Relaxed surfaces of Zr5O2N (C2/c)

Miller indices refer to the conventional cell with roughly a = 11.0 Å, b = 5.7 Å, c = 8.4 Å, beta = 110.8°. A slab's termination, or an adsorbate's site, needn't be the most stable one. Unless it was free, the lattice is the bulk crystal's, which may come from another functional.

A (311) slab with Zr5O4 beyond the crystal's formula (N9O22Zr50), relaxed in r2SCAN:
81
Lattice="10.0735 0 0 -3.0916 9.5707 0 0 0 27.5181" pbc="T T F"
O 9.077 1.507 7.852
O 3.816 5.386 7.858
Zr 0.105 3.086 8.55
O 2.29 3.288 8.637
O 7.227 7.234 8.64
N -0.243 5.318 8.672
Zr 4.936 6.903 8.671
Zr 2.291 8.843 8.686
Zr 2.729 1.179 8.793
Zr 7.687 5.057 8.767
Zr 4.601 3.738 8.947
Zr 6.802 9.48 8.947
Zr 7.327 1.772 8.982
Zr 2 5.631 8.955
Zr -0.546 7.523 9.04
O 5.788 5.342 9.985
N 3.241 7.281 9.996
O 0.661 9.255 10.06
Zr 2.335 3.206 11.032
Zr 4.462 8.966 11.034
Zr 4.914 1.347 11.116
Zr -0.343 5.094 11.088
Zr 7.026 7.078 11.057
O -0.784 7.342 11.233
N 6.711 9.29 11.249
O 7.23 1.665 11.265
Zr 1.538 7.659 11.436
Zr 1.98 0.05 11.482
Zr -0.582 1.941 11.461
Zr 6.8 3.888 11.481
Zr 4.115 5.773 11.508
N 3.208 1.68 12.533
O 0.62 3.658 12.532
O 2.673 9.295 12.499
Zr 6.984 1.433 13.535
Zr -0.841 7.175 13.514
Zr 6.555 9.024 13.547
Zr 4.412 3.327 13.567
Zr 1.766 5.274 13.612
O 9.213 1.696 13.731
N 6.656 3.655 13.759
O 4.099 5.614 13.787
Zr 1.473 2.036 13.906
Zr 4.08 0.135 14.004
Zr -1.174 3.983 13.951
Zr 6.328 5.876 13.983
Zr 3.666 7.857 13.971
O 2.618 3.652 14.986
N 0.031 5.63 14.985
O 7.548 7.586 15.019
Zr 9.197 1.536 16.01
Zr 6.512 3.422 16.037
Zr 1.258 7.259 16.036
Zr 3.821 5.369 16.057
Zr -1.391 9.222 16.082
O 6.082 5.645 16.253
N 3.51 7.591 16.269
O 0.931 9.538 16.285
Zr 3.581 2.215 16.43
Zr -1.676 5.962 16.402
Zr 6.286 0.231 16.461
Zr 0.904 4.103 16.486
Zr 5.759 7.915 16.484
N -0.002 0.028 17.523
O 7.524 1.968 17.533
O -0.514 7.625 17.458
Zr 5.985 5.538 18.536
Zr 0.693 9.358 18.478
Zr 1.238 1.679 18.563
Zr 8.711 3.572 18.571
Zr 3.418 7.4 18.571
Zr 0.51 6.131 18.725
Zr 8.376 0.406 18.847
N 3.482 1.992 18.846
Zr 5.625 2.253 18.751
Zr -2.144 8.037 18.832
O 6.085 0.076 18.878
O 0.948 4.022 18.881
Zr 3.133 4.224 18.968
O -0.577 1.924 19.66
O 4.235 5.803 19.666

A (311) slab with Zr13O8 beyond the crystal's formula (N7O22Zr48), relaxed in r2SCAN:
77
Lattice="10.0735 0 0 -3.0916 9.5707 0 0 0 27.5181" pbc="T T F"
O 8.925 1.728 7.843
O 3.994 5.344 7.88
Zr 0.148 3.075 8.665
O 2.324 3.305 8.681
Zr 5.051 6.927 8.725
O 7.162 7.509 8.678
Zr 2.276 8.806 8.661
Zr 2.73 1.171 8.793
Zr 2.149 5.653 8.934
Zr 9.9 0.057 8.984
Zr 4.609 3.732 9.031
Zr -0.698 7.576 9.006
Zr 7.292 1.679 9.054
O 5.741 5.318 10.034
N 3.271 7.278 9.988
O 0.665 9.232 10.056
Zr 7.038 7.055 10.999
Zr 4.919 1.352 11.122
Zr 2.326 3.218 11.067
Zr -0.327 5.096 11.106
Zr 4.458 8.947 11.061
O -0.802 7.337 11.199
O 7.247 1.649 11.31
N 6.713 9.285 11.256
Zr 6.8 3.897 11.392
Zr 1.522 7.643 11.41
Zr 1.974 0.044 11.486
Zr -0.595 1.956 11.492
Zr 4.112 5.771 11.53
N 3.206 1.67 12.534
O 0.617 3.655 12.548
O 2.656 9.283 12.494
Zr -0.836 7.17 13.503
Zr 6.568 9.015 13.538
Zr 6.965 1.446 13.561
Zr 4.415 3.32 13.567
Zr 1.762 5.28 13.604
O 9.207 1.694 13.741
N 6.656 3.655 13.759
O 4.105 5.615 13.777
Zr 1.477 2.029 13.914
Zr 4.075 0.14 14.016
Zr -1.177 3.99 13.952
Zr 6.348 5.864 13.957
Zr 3.652 7.866 13.98
O 2.621 3.654 14.97
N 0.032 5.64 14.984
O 7.565 7.598 15.024
Zr 9.2 1.539 15.988
Zr 3.834 5.354 16.026
Zr 1.264 7.266 16.032
Zr 6.512 3.413 16.126
Zr -1.375 9.238 16.108
O 6.065 5.661 16.208
N 3.508 7.596 16.263
O 0.949 9.544 16.319
Zr 3.566 2.213 16.412
Zr -1.681 5.958 16.396
Zr 6.274 0.255 16.519
Zr 0.913 4.092 16.451
Zr 5.762 7.933 16.457
N 10.041 0.032 17.531
O 7.571 1.992 17.484
O -0.518 7.648 17.462
Zr 8.703 3.578 18.487
Zr 6.02 5.631 18.464
Zr 3.413 7.253 18.534
Zr 0.845 9.305 18.513
Zr 1.089 1.657 18.584
Zr 0.508 6.139 18.725
Zr 8.261 0.383 18.793
O 0.914 4.005 18.837
O 3.058 9.372 18.84
Zr 3.091 4.235 18.853
Zr -2.13 8.075 18.857
O 9.318 1.966 19.638
O 4.387 5.582 19.676

A (311) slab with Zr5O2 beyond the crystal's formula (N9O20Zr50), relaxed in r2SCAN:
79
Lattice="10.0735 0 0 -3.0916 9.5707 0 0 0 27.5181" pbc="T T F"
O 9.066 1.526 7.879
Zr 0.15 3.084 8.548
O 2.38 3.384 8.632
O 7.283 7.228 8.631
Zr 7.672 5.068 8.731
N -0.257 5.296 8.657
Zr 4.941 6.9 8.731
Zr 2.308 8.768 8.657
Zr 2.75 1.193 8.782
Zr 6.815 9.471 8.947
Zr 7.32 1.776 9.002
Zr 4.591 3.79 9.034
Zr 1.988 5.65 9.039
Zr -0.544 7.524 9.042
O 5.821 5.352 10.034
N 3.234 7.302 10.027
O 0.671 9.258 10.044
Zr 4.466 8.964 11.032
Zr 4.921 1.342 11.098
Zr 2.331 3.198 11.06
Zr -0.342 5.087 11.068
Zr 7.036 7.072 11.062
O -0.785 7.351 11.23
N 6.712 9.282 11.24
O 7.229 1.671 11.262
Zr 1.526 7.669 11.448
Zr 1.979 0.058 11.473
Zr -0.578 1.942 11.467
Zr 6.803 3.898 11.48
Zr 4.123 5.799 11.506
N 3.212 1.674 12.538
O 0.613 3.655 12.531
O 2.674 9.306 12.498
Zr 6.985 1.433 13.528
Zr -0.838 7.168 13.513
Zr 6.56 9.021 13.543
Zr 4.413 3.329 13.558
Zr 1.767 5.275 13.601
O 9.216 1.698 13.728
N 6.656 3.655 13.759
O 4.096 5.612 13.79
Zr 1.471 2.035 13.917
Zr 4.077 0.142 14.005
Zr -1.174 3.981 13.96
Zr 6.327 5.877 13.99
Zr 3.66 7.86 13.976
O 2.625 3.655 14.987
N 0.027 5.636 14.98
O 7.546 7.575 15.02
Zr 9.189 1.511 16.013
Zr 6.509 3.412 16.038
Zr 1.259 7.252 16.045
Zr 3.817 5.368 16.051
Zr -1.38 9.212 16.07
O 6.083 5.639 16.256
N 3.509 7.598 16.278
O 0.932 9.53 16.288
Zr -1.682 5.968 16.42
Zr 6.276 0.238 16.456
Zr 3.58 2.223 16.45
Zr 0.908 4.112 16.458
Zr 5.755 7.917 16.486
N 0.005 0.008 17.491
O 7.491 1.957 17.484
O -0.524 7.622 17.474
Zr 1.25 1.66 18.479
Zr 8.721 3.52 18.484
Zr 5.992 5.534 18.516
Zr 0.691 9.357 18.476
Zr 3.406 7.41 18.571
Zr 0.489 6.117 18.736
Zr 8.371 0.41 18.787
Zr 5.64 2.242 18.787
O 6.029 0.081 18.887
N 3.496 2.013 18.861
O 0.859 3.926 18.886
Zr -2.161 8.113 18.861
Zr 3.088 4.226 18.97
O 4.246 5.784 19.639

A (311) slab with Zr15O8 beyond the crystal's formula (N7O22Zr50), relaxed in r2SCAN:
79
Lattice="10.0735 0 0 -3.0916 9.5707 0 0 0 27.5181" pbc="T T F"
O 9.083 1.498 7.838
O 3.756 5.466 7.876
Zr 0.131 3.107 8.561
O 2.319 3.276 8.644
Zr 5.069 6.839 8.568
N -0.255 5.313 8.661
O 7.298 7.274 8.672
Zr 2.295 8.877 8.664
Zr 2.763 1.166 8.788
Zr 7.657 5.057 8.753
Zr 4.597 3.784 8.938
Zr 1.956 5.616 8.932
Zr 6.84 9.512 8.938
Zr 7.37 1.827 8.978
Zr -0.523 7.525 9.046
O 5.785 5.352 10.016
O 0.657 9.241 10.062
Zr 2.331 3.209 11.038
Zr 4.445 8.969 11.017
Zr 4.917 1.331 11.111
Zr -0.35 5.093 11.081
Zr 7.002 7.084 11.068
O 7.217 1.677 11.245
O -0.806 7.345 11.229
N 6.716 9.281 11.224
Zr 1.987 0.06 11.485
Zr -0.582 1.937 11.457
Zr 6.796 3.899 11.49
Zr 1.507 7.69 11.502
Zr 4.18 5.734 11.56
N 3.204 1.693 12.542
O 0.622 3.661 12.526
O 2.687 9.303 12.518
Zr 6.98 1.44 13.521
Zr -0.845 7.164 13.503
Zr 6.531 9.023 13.542
Zr 4.409 3.333 13.558
Zr 1.774 5.276 13.613
O 9.222 1.689 13.713
N 6.656 3.655 13.759
O 4.09 5.62 13.805
Zr 1.464 2.034 13.905
Zr 4.084 0.145 14.015
Zr -1.171 3.977 13.96
Zr 6.332 5.87 13.997
Zr 3.69 7.857 13.976
O 2.617 3.649 14.992
N 0.034 5.617 14.976
O 7.534 7.578 15
Zr 9.132 1.576 15.958
Zr 6.516 3.41 16.028
Zr 1.252 7.249 16.033
Zr -1.36 9.19 16.016
Zr 3.821 5.373 16.061
O 6.095 5.633 16.273
N 3.505 7.6 16.294
O 0.953 9.535 16.289
Zr 3.589 2.217 16.437
Zr -1.678 5.978 16.407
Zr 6.31 0.226 16.45
Zr 0.907 4.101 16.48
Zr 5.776 7.911 16.501
O 7.528 1.958 17.503
O -0.51 7.64 17.456
Zr 5.942 5.483 18.541
Zr 0.67 9.356 18.472
Zr 1.282 1.694 18.586
Zr 8.715 3.526 18.58
Zr 3.38 7.368 18.58
Zr 0.476 6.144 18.73
O 6.014 0.036 18.846
Zr 5.655 2.253 18.765
Zr 8.243 0.471 18.95
N 3.494 1.997 18.857
O 0.919 4.034 18.874
Zr -2.148 8.003 18.854
Zr 3.108 4.202 18.957
O -0.517 1.844 19.642
O 4.229 5.811 19.68

A (311) slab with Zr15 beyond the crystal's formula (N7O14Zr50), relaxed in r2SCAN:
71
Lattice="10.0735 0 0 -3.0916 9.5707 0 0 0 25.4386" pbc="T T F"
O 9.329 1.682 7.634
Zr 4.402 3.219 7.57
Zr -0.869 7.055 7.553
Zr 7.094 1.305 7.669
Zr 1.744 5.205 7.659
Zr 6.58 9.002 7.716
Zr 4.093 0.21 8.01
Zr 1.449 2.105 8.007
Zr -1.066 3.946 8.023
Zr 6.36 5.838 7.965
Zr 3.641 7.829 7.986
O 2.681 3.696 8.992
N 0.065 5.605 9.009
Zr 9.225 1.521 10.041
Zr 6.535 3.403 10.017
Zr 3.893 5.375 9.988
Zr 1.252 7.259 10.009
Zr -1.388 9.214 10.093
O 6.132 5.691 10.191
N 3.489 7.609 10.204
O 0.98 9.535 10.216
Zr 3.602 2.215 10.437
Zr -1.662 6.002 10.391
Zr 6.301 0.254 10.461
Zr 0.975 4.124 10.471
Zr 5.76 7.95 10.468
N 0.006 0.018 11.522
O 7.512 1.953 11.507
O -0.499 7.623 11.49
Zr 1.22 1.65 12.526
Zr 8.658 3.601 12.523
Zr 6.038 5.452 12.478
Zr 3.375 7.334 12.494
Zr 0.701 9.315 12.5
O 6.025 0.009 12.703
N 3.466 1.972 12.719
O 0.908 3.935 12.736
Zr 8.349 0.343 12.915
Zr 5.713 2.294 12.913
Zr 3.14 4.2 12.938
Zr 0.466 6.181 12.944
Zr -2.197 8.063 12.96
O -0.579 1.991 13.931
N 6.927 3.926 13.917
O 4.34 5.891 13.949
Zr 3.331 1.729 15.001
Zr 0.631 3.69 14.978
Zr 8.154 5.564 14.971
Zr 5.503 7.512 15.048
Zr 2.866 9.39 14.968
O 2.861 3.979 15.223
N 0.352 5.906 15.234
O -2.291 7.823 15.248
Zr 5.23 4.301 15.346
Zr 0.398 0.541 15.422
Zr 7.781 2.423 15.398
Zr 2.589 6.255 15.43
Zr -0.052 8.139 15.451
O 4.252 0.247 16.447
N 3.777 7.909 16.43
Zr 5.484 1.839 17.431
Zr 2.84 3.733 17.428
Zr 4.907 9.569 17.416
Zr 0.2 5.686 17.453
Zr 7.555 7.676 17.474
Zr 7.335 4.513 17.722
O 7.677 2.262 17.805
Zr -0.161 2.639 17.769
Zr 2.097 8.309 17.779
Zr 2.531 0.724 17.868
Zr 4.711 6.459 17.886

A (311) slab with Zr25O10 beyond the crystal's formula (N5O20Zr50), relaxed in r2SCAN:
75
Lattice="10.0735 0 0 -3.0916 9.5707 0 0 0 27.5181" pbc="T T F"
O 9.05 1.448 7.779
Zr 0.166 2.955 8.51
O 2.422 3.411 8.649
O 7.273 7.238 8.644
Zr 2.25 8.805 8.595
Zr 7.623 4.994 8.744
Zr 4.963 6.869 8.7
Zr 2.75 1.196 8.785
Zr 7.382 1.807 8.999
Zr 4.615 3.812 9.04
Zr 2.052 5.666 8.998
Zr -0.609 7.611 9.037
Zr 6.814 9.489 8.959
O 5.843 5.353 10.067
O 0.65 9.266 10.061
Zr 4.462 8.974 11.034
Zr 4.915 1.328 11.099
Zr 2.325 3.224 11.062
Zr -0.378 5.124 11.077
Zr 7.017 7.074 11.069
O 7.223 1.677 11.249
O -0.803 7.359 11.239
N 6.701 9.296 11.247
Zr -0.568 1.963 11.434
Zr 1.972 0.057 11.492
Zr 6.799 3.896 11.505
Zr 4.182 5.735 11.543
Zr 1.503 7.69 11.486
N 3.195 1.695 12.54
O 0.628 3.652 12.529
O 2.68 9.294 12.51
Zr 6.98 1.434 13.523
Zr -0.845 7.16 13.507
Zr 4.401 3.333 13.564
Zr 1.781 5.284 13.59
Zr 6.537 9.029 13.553
O 9.222 1.694 13.708
N 6.656 3.655 13.759
O 4.091 5.616 13.81
Zr 1.458 2.025 13.928
Zr 4.084 0.15 14.011
Zr -1.162 3.977 13.954
Zr 6.332 5.876 13.995
Zr 3.683 7.851 13.965
O 2.61 3.658 14.989
N 0.044 5.615 14.978
O 7.54 7.586 15.008
Zr 9.13 1.575 15.975
Zr 6.513 3.414 16.013
Zr 1.266 7.253 16.026
Zr -1.356 9.19 16.032
Zr 3.806 5.347 16.084
O 6.089 5.633 16.269
N 3.519 7.585 16.271
O 0.95 9.522 16.279
Zr 6.295 0.236 16.449
Zr 3.616 2.186 16.441
Zr -1.676 5.981 16.42
Zr 0.914 4.086 16.456
Zr 5.759 7.906 16.484
O 7.469 1.957 17.451
O -0.503 7.614 17.457
Zr 1.186 1.644 18.52
Zr 8.697 3.498 18.478
Zr 5.93 5.502 18.52
Zr 0.756 9.27 18.481
Zr 3.407 7.392 18.559
Zr 0.488 6.114 18.734
Zr 8.349 0.44 18.818
Zr 5.689 2.316 18.774
O 6.039 0.072 18.874
O 0.817 3.899 18.869
Zr -2.103 8.075 18.923
Zr 3.073 4.354 19.008
O 4.262 5.862 19.739

A (311) slab with NZr10 beyond the crystal's formula (N9O16Zr50), relaxed in r2SCAN:
75
Lattice="10.0735 0 0 -3.0916 9.5707 0 0 0 25.4386" pbc="T T F"
O 4.072 5.519 7.548
Zr 7.079 1.437 7.622
O 9.279 1.683 7.619
Zr 4.468 3.322 7.649
N 6.644 3.562 7.649
Zr -0.889 7.079 7.609
Zr 1.746 5.231 7.694
Zr 6.515 8.994 7.695
Zr 4.111 0.164 7.989
Zr 1.398 2.096 7.996
Zr -1.179 3.974 8.019
Zr 6.296 5.759 8.017
Zr 3.701 7.727 7.99
O 2.629 3.669 8.981
N 0.049 5.603 8.994
Zr 9.223 1.51 10.025
Zr 6.545 3.396 10.042
Zr 3.866 5.369 9.998
Zr 1.248 7.263 10.015
Zr -1.382 9.219 10.058
O 6.135 5.681 10.207
N 3.499 7.6 10.196
O 0.992 9.534 10.191
Zr 6.31 0.257 10.416
Zr 3.605 2.207 10.435
Zr -1.649 6.007 10.416
Zr 0.954 4.121 10.479
Zr 5.773 7.948 10.477
N 0.014 0.019 11.511
O 7.506 1.96 11.5
O -0.494 7.638 11.488
Zr 1.22 1.653 12.519
Zr 8.659 3.597 12.542
Zr 6.028 5.449 12.489
Zr 3.374 7.329 12.485
Zr 0.71 9.327 12.483
O 6.029 0.01 12.687
N 3.466 1.972 12.719
O 0.904 3.933 12.752
Zr 8.348 0.346 12.896
Zr 5.712 2.291 12.919
Zr -2.187 8.065 12.95
Zr 3.131 4.188 12.955
Zr 0.467 6.186 12.954
O -0.573 1.984 13.938
N 6.918 3.924 13.928
O 4.335 5.877 13.951
Zr 3.327 1.737 15.003
Zr 0.622 3.687 15.023
Zr 8.141 5.566 14.961
Zr 5.49 7.508 15.022
Zr 2.887 9.393 14.959
O 2.85 3.981 15.247
N 0.342 5.914 15.242
O -2.293 7.834 15.231
Zr 0.388 0.547 15.397
Zr 7.784 2.434 15.413
Zr 5.223 4.296 15.381
Zr 2.594 6.252 15.423
Zr -0.025 8.145 15.44
N 3.792 7.911 16.445
O 4.303 0.275 16.457
Zr 5.534 1.848 17.443
Zr 0.14 5.788 17.449
Zr -2.455 7.756 17.422
Zr 5.02 9.541 17.42
Zr 2.822 3.78 17.45
Zr 7.4 4.52 17.743
Zr 2.096 8.284 17.744
N 0.289 0.382 17.79
Zr 2.465 0.622 17.79
O 7.727 2.261 17.819
Zr -0.146 2.506 17.816
Zr 4.73 6.436 17.829
O -0.231 7.996 17.89

A (311) slab with Zr25O12 beyond the crystal's formula (N5O22Zr50), relaxed in r2SCAN:
77
Lattice="10.0735 0 0 -3.0916 9.5707 0 0 0 27.5181" pbc="T T F"
O 9.064 1.452 7.767
O 3.802 5.423 7.869
Zr 0.179 2.94 8.51
Zr 5.142 6.794 8.54
O 7.331 7.26 8.641
O 2.379 3.275 8.655
Zr 2.313 8.832 8.682
Zr 2.781 1.156 8.784
Zr 7.688 4.975 8.777
Zr 2.022 5.64 8.906
Zr 7.391 1.798 8.977
Zr 4.617 3.766 8.954
Zr -0.583 7.618 9.03
Zr 6.829 9.498 8.956
O 5.806 5.341 10.023
O 0.671 9.244 10.074
Zr 2.336 3.226 11.039
Zr 4.448 8.97 11.025
Zr 4.922 1.325 11.119
Zr -0.378 5.131 11.095
Zr 7.015 7.078 11.067
O -0.806 7.353 11.238
N 6.714 9.292 11.239
O 7.223 1.669 11.251
Zr -0.583 1.953 11.434
Zr 1.983 0.056 11.495
Zr 6.786 3.889 11.494
Zr 4.163 5.732 11.539
Zr 1.51 7.682 11.502
N 3.202 1.697 12.54
O 0.63 3.653 12.521
O 2.685 9.294 12.525
Zr 6.989 1.434 13.535
Zr -0.849 7.166 13.504
Zr 6.531 9.027 13.548
Zr 4.406 3.332 13.569
Zr 1.776 5.275 13.607
O 9.228 1.694 13.72
N 6.656 3.655 13.759
O 4.084 5.616 13.798
Zr 1.463 2.035 13.911
Zr -1.168 3.978 13.949
Zr 4.087 0.144 14.014
Zr 6.323 5.876 13.983
Zr 3.69 7.854 13.97
O 2.608 3.657 14.997
N 0.037 5.613 14.978
O 7.535 7.587 14.993
Zr 9.149 1.578 15.979
Zr 6.526 3.421 16.024
Zr 1.255 7.254 16.024
Zr -1.363 9.199 16.016
Zr 3.821 5.357 16.084
O 6.089 5.641 16.267
N 3.507 7.588 16.279
O 0.953 9.528 16.28
Zr 3.617 2.179 16.423
Zr -1.683 5.985 16.399
Zr 6.297 0.231 16.451
Zr 0.903 4.084 16.479
Zr 5.773 7.91 16.493
O -0.524 7.637 17.444
O 7.506 1.969 17.495
Zr 5.921 5.512 18.541
Zr 0.73 9.262 18.488
Zr 1.217 1.67 18.612
Zr 8.695 3.543 18.564
Zr 3.391 7.382 18.562
Zr 5.624 2.335 18.741
Zr 0.458 6.153 18.734
Zr -2.166 8.049 18.836
O 5.981 0.05 18.877
O 0.86 4.035 18.864
Zr 8.17 0.516 18.978
Zr 3.06 4.37 19.008
O -0.563 1.887 19.649
O 4.248 5.858 19.751

A (311) slab with Zr23O12 beyond the crystal's formula (N5O22Zr48), relaxed in r2SCAN:
75
Lattice="10.0735 0 0 -3.0916 9.5707 0 0 0 27.5181" pbc="T T F"
O 8.937 1.746 7.85
O 3.985 5.369 7.883
Zr 5.18 6.855 8.622
O 7.204 7.538 8.646
Zr 2.255 8.835 8.631
Zr 0.182 3.115 8.655
O 2.355 3.31 8.715
Zr 2.757 1.165 8.796
Zr 2.14 5.718 8.911
Zr 9.929 0.101 8.991
Zr -0.652 7.583 9.01
Zr 7.303 1.724 9.067
Zr 4.591 3.745 9.063
O 5.77 5.324 10.031
O 0.65 9.237 10.073
Zr 7.02 7.068 11.001
Zr 4.451 8.951 11.042
Zr 4.919 1.34 11.125
Zr 2.31 3.221 11.072
Zr -0.333 5.103 11.11
O -0.809 7.341 11.203
N 6.713 9.277 11.242
O 7.234 1.659 11.301
Zr 6.822 3.909 11.404
Zr 1.972 0.053 11.506
Zr -0.593 1.959 11.496
Zr 1.481 7.684 11.507
Zr 4.171 5.746 11.562
N 3.197 1.691 12.541
O 2.676 9.288 12.509
O 0.622 3.657 12.558
Zr -0.85 7.141 13.489
Zr 6.54 9.01 13.542
Zr 6.962 1.451 13.552
Zr 4.413 3.323 13.554
Zr 1.777 5.284 13.601
O 9.213 1.69 13.73
N 6.656 3.655 13.759
O 4.099 5.62 13.788
Zr 1.462 2.025 13.917
Zr 4.089 0.169 14.029
Zr -1.174 3.987 13.964
Zr 6.35 5.859 13.966
Zr 3.681 7.871 13.976
O 2.616 3.653 14.96
N 0.041 5.619 14.977
O 7.545 7.592 15.009
Zr 9.141 1.564 15.956
Zr 3.832 5.351 16.022
Zr 1.266 7.257 16.012
Zr -1.334 9.197 16.011
Zr 6.491 3.401 16.114
O 6.078 5.651 16.217
N 3.507 7.603 16.276
O 0.956 9.54 16.315
Zr 3.571 2.207 16.408
Zr 0.929 4.088 16.446
Zr -1.681 5.97 16.393
Zr 6.292 0.242 16.517
Zr 5.769 7.929 16.476
O -0.503 7.643 17.445
O 7.542 1.986 17.487
Zr 8.721 3.565 18.455
Zr 6.009 5.586 18.451
Zr 3.383 7.209 18.527
Zr 0.799 9.297 18.508
Zr 1.099 1.592 18.607
Zr 0.481 6.145 18.722
O 0.884 4 18.803
Zr 8.132 0.455 18.896
Zr 3.056 4.195 18.863
Zr -2.108 8.046 18.888
O 3.017 9.343 18.872
O 9.327 1.941 19.635
O 4.375 5.563 19.668

A (311) slab with N2Zr15 beyond the crystal's formula (N9O14Zr50), relaxed in r2SCAN:
73
Lattice="10.0735 0 0 -3.0916 9.5707 0 0 0 25.4386" pbc="T T F"
Zr 7.089 1.435 7.643
O 9.3 1.693 7.627
Zr 4.467 3.253 7.636
Zr -0.904 7.081 7.598
N 6.678 3.557 7.666
Zr 1.725 5.21 7.666
Zr 6.526 9.009 7.672
Zr 4.092 0.212 8.006
Zr 1.41 2.104 8.026
Zr -1.152 3.968 8.029
Zr 6.368 5.741 7.993
Zr 3.678 7.814 7.979
O 2.667 3.704 8.966
N 0.056 5.608 9.006
Zr 9.221 1.499 10.03
Zr 6.554 3.412 10.046
Zr 3.878 5.38 9.996
Zr 1.253 7.267 10.004
Zr -1.388 9.21 10.068
O 6.136 5.68 10.208
N 3.491 7.614 10.2
O 0.984 9.545 10.207
Zr 6.305 0.26 10.438
Zr 3.608 2.216 10.435
Zr -1.654 6.004 10.419
Zr 0.972 4.131 10.472
Zr 5.763 7.943 10.463
N 0.01 0.011 11.511
O 7.502 1.968 11.507
O -0.489 7.632 11.489
Zr 1.221 1.647 12.518
Zr 8.66 3.599 12.542
Zr 6.035 5.45 12.491
Zr 3.369 7.332 12.491
Zr 0.703 9.32 12.492
O 6.028 0.015 12.692
N 3.466 1.972 12.719
O 0.905 3.929 12.746
Zr 8.346 0.345 12.896
Zr 5.711 2.297 12.92
Zr 3.138 4.195 12.947
Zr 0.473 6.183 12.947
Zr -2.193 8.064 12.947
O -0.569 1.976 13.932
N 6.922 3.933 13.928
O 4.331 5.883 13.949
Zr 3.325 1.727 15.004
Zr 0.628 3.684 15.001
Zr 8.152 5.572 14.975
Zr 5.495 7.511 15.02
Zr 2.87 9.383 14.966
O 2.857 3.97 15.231
N 0.351 5.901 15.239
O -2.295 7.834 15.23
Zr 0.379 0.532 15.393
Zr 7.786 2.445 15.408
Zr 5.229 4.305 15.371
Zr 2.588 6.248 15.435
Zr -0.037 8.134 15.443
N 3.785 7.907 16.432
O 4.265 0.239 16.472
Zr 5.523 1.839 17.413
Zr 2.841 3.732 17.433
Zr 7.547 7.774 17.446
Zr 4.993 9.547 17.41
Zr 0.163 5.7 17.46
N 0.254 0.387 17.772
Zr 2.465 0.691 17.802
O 7.707 2.251 17.812
Zr -0.156 2.509 17.796
Zr 7.388 4.506 17.766
Zr 4.745 6.434 17.84
Zr 2.116 8.305 17.773

A (311) slab with NZr20 beyond the crystal's formula (N7O12Zr50), relaxed in r2SCAN:
69
Lattice="10.0735 0 0 -3.0916 9.5707 0 0 0 25.4386" pbc="T T F"
Zr 7.031 1.28 7.641
Zr 4.397 3.271 7.573
Zr 1.74 5.203 7.646
Zr -0.833 7.08 7.572
Zr 6.546 8.948 7.686
Zr 4.137 0.221 8.018
Zr 1.549 2.06 7.999
Zr -1.131 4.037 7.998
Zr 6.339 5.886 7.987
Zr 3.625 7.785 8.001
O 2.684 3.717 9
N 0.075 5.612 9.019
Zr 9.225 1.525 10.012
Zr 6.539 3.407 10.008
Zr 3.892 5.371 10.006
Zr 1.249 7.259 10.024
Zr -1.384 9.21 10.082
O 6.124 5.698 10.21
N 3.485 7.604 10.221
O 0.991 9.532 10.226
Zr 3.604 2.215 10.441
Zr -1.663 5.999 10.402
Zr 6.304 0.254 10.466
Zr 0.969 4.12 10.46
Zr 5.76 7.952 10.476
N 0.01 0.012 11.509
O 7.501 1.959 11.497
O -0.498 7.623 11.492
Zr 1.223 1.643 12.519
Zr 8.65 3.588 12.531
Zr 6.036 5.451 12.481
Zr 3.374 7.343 12.5
Zr 0.702 9.314 12.502
O 6.029 0.021 12.71
N 3.466 1.972 12.719
O 0.903 3.923 12.728
Zr 8.356 0.356 12.908
Zr 5.71 2.301 12.92
Zr 3.139 4.201 12.937
Zr 0.467 6.171 12.938
Zr -2.194 8.063 12.958
O -0.568 1.985 13.941
N 6.922 3.932 13.929
O 4.339 5.892 13.947
Zr 3.329 1.729 14.998
Zr 0.629 3.69 14.973
Zr 8.154 5.563 14.962
Zr 5.505 7.515 15.037
Zr 2.872 9.394 14.978
O 2.85 3.983 15.212
N 0.356 5.91 15.217
O -2.283 7.817 15.228
Zr 0.393 0.537 15.43
Zr 7.782 2.419 15.427
Zr 5.226 4.305 15.357
Zr 2.592 6.255 15.414
Zr -0.05 8.143 15.433
O 4.249 0.227 16.438
N 3.766 7.903 16.419
Zr 5.384 1.884 17.44
Zr 2.796 3.723 17.421
Zr 0.216 5.73 17.437
Zr 4.973 9.477 17.441
Zr 7.575 7.628 17.452
Zr -0.098 2.664 17.798
Zr 7.369 4.567 17.753
Zr 2.101 8.311 17.793
Zr 2.536 0.673 17.865
Zr 4.674 6.435 17.866
